Relaxed crystal structures

AgZnInSe3 (C2221), relaxed in r2SCAN+rVV10:
{"group": "C222_1", "cell": {"a": 17.686, "b": 5.934, "c": 5.885}, "sites": [["Ag", "4a", 0.091, 0, 0], ["In", "4a", 0.4144, 0, 0], ["Zn", "4a", 0.7486, 0, 0], ["Se", "4b", 0, 0.7533, 0.25], ["Se", "8c", 0.1757, 0.2526, 0.2569]]}

AgInGeS4 (I-4), relaxed in r2SCAN+rVV10:
{"group": "I-4", "cell": {"a": 5.552, "c": 10.375}, "sites": [["Ag", "2a", 0, 0, 0], ["In", "2c", 0, 0.5, 0.25], ["Ge", "2b", 0, 0, 0.5], ["S", "8g", 0.2029, 0.2473, 0.6295]]}

Ag2In2TeSe3 (C2), relaxed in r2SCAN+rVV10:
{"group": "C2", "cell": {"a": 13.485, "b": 6.165, "c": 6.248, "beta": 116.81}, "sites": [["Ag", "4c", 0.1331, 0, 0.8679], ["In", "4c", 0.1272, 0.5196, 0.3848], ["Te", "2a", 0, 0.2526, 0], ["Se", "2b", 0, 0.7603, 0.5], ["Se", "4c", 0.2507, 0.2659, 0.7412]]}

AgInGeSe4 (I-4), relaxed in r2SCAN+rVV10:
{"group": "I-4", "cell": {"a": 5.772, "c": 10.904}, "sites": [["Ag", "2a", 0, 0, 0], ["In", "2c", 0, 0.5, 0.25], ["Ge", "2b", 0, 0, 0.5], ["Se", "8g", 0.2012, 0.2572, 0.6324]]}

AgInGeS4 (I-4), relaxed in r2SCAN+rVV10:
{"group": "I-4", "cell": {"a": 5.315, "c": 11.386}, "sites": [["In", "2a", 0, 0, 0], ["Ag", "2c", 0, 0.5, 0.25], ["Ge", "2b", 0, 0, 0.5], ["S", "8g", 0.2027, 0.2536, 0.6244]]}

AgInGeS4 (I-4), relaxed in r2SCAN+rVV10:
{"group": "I-4", "cell": {"a": 5.84, "c": 9.918}, "sites": [["Ag", "2a", 0, 0, 0], ["In", "2b", 0, 0, 0.5], ["Ge", "2c", 0, 0.5, 0.25], ["S", "8g", 0.2319, 0.2601, 0.3579]]}
